Relaxed crystal structures

BaAg2F8 (I422), relaxed in r2SCAN:
{"group": "I422", "cell": {"a": 5.658, "c": 12.125}, "sites": [["Ag", "4d", 0, 0.5, 0.25], ["Ba", "2a", 0, 0, 0], ["F", "16k", 0.1693, 0.3248, 0.8604]]}

AgNbF6 (R-3), relaxed in r2SCAN:
{"group": "R-3", "cell": {"a": 5.277, "c": 16.021}, "sites": [["Nb", "3a", 0, 0, 0], ["Ag", "3b", 0, 0, 0.5], ["F", "18f", 0.2938, 0.2939, 0.0694]]}

CsAgF2 (P3121), relaxed in r2SCAN:
{"group": "P3_121", "cell": {"a": 6.349, "c": 7.75}, "sites": [["Ag", "3a", 0.3184, 0, "1/3"], ["Cs", "3b", 0.356, 0, "5/6"], ["F", "6c", 0.4537, 0.3211, 0.1876]]}

Ag2SnF6 (P-31m), relaxed in r2SCAN:
{"group": "P-31m", "cell": {"a": 5.575, "c": 5.132}, "sites": [["Ag", "2c", "1/3", "2/3", 0], ["Sn", "1b", 0, 0, 0.5], ["F", "6k", 0.2896, 0, 0.277]]}

K2AgInF6 (R-3), relaxed in r2SCAN:
{"group": "R-3", "cell": {"a": 6.301, "c": 14.527}, "sites": [["In", "3a", 0, 0, 0], ["Ag", "3b", 0, 0, 0.5], ["K", "6c", 0, 0, 0.2458], ["F", "18f", 0.2317, 0.2969, 0.082]]}

K2AgInF6 (Fm-3m), relaxed in r2SCAN:
{"group": "Fm-3m", "cell": {"a": 8.85}, "sites": [["In", "4a", 0, 0, 0], ["Ag", "4b", 0.5, 0.5, 0.5], ["K", "8c", 0.25, 0.25, 0.25], ["F", "24e", 0.2335, 0, 0]]}

KAgPbF6 (R3), relaxed in r2SCAN:
{"group": "R3", "cell": {"a": 6.282, "c": 14.712}, "sites": [["Pb", "3a", 0, 0, 0], ["Ag", "3a", 0, 0, 0.5032], ["K", "3a", 0, 0, 0.2512], ["F", "9b", 0.2078, 0.3083, 0.0823], ["F", "9b", 0.7712, 0.6944, 0.9194]]}

LiAg2RhF6 (R-3), relaxed in r2SCAN:
{"group": "R-3", "cell": {"a": 5.599, "c": 13.351}, "sites": [["Rh", "3a", 0, 0, 0], ["Li", "3b", 0, 0, 0.5], ["Ag", "6c", 0, 0, 0.2505], ["F", "18f", 0.2351, 0.3302, 0.0827]]}

LiAg2IrF6 (R-3), relaxed in r2SCAN:
{"group": "R-3", "cell": {"a": 5.705, "c": 12.944}, "sites": [["Ir", "3a", 0, 0, 0], ["Li", "3b", 0, 0, 0.5], ["Ag", "6c", 0, 0, 0.2492], ["F", "18f", 0.2452, 0.3388, 0.08]]}
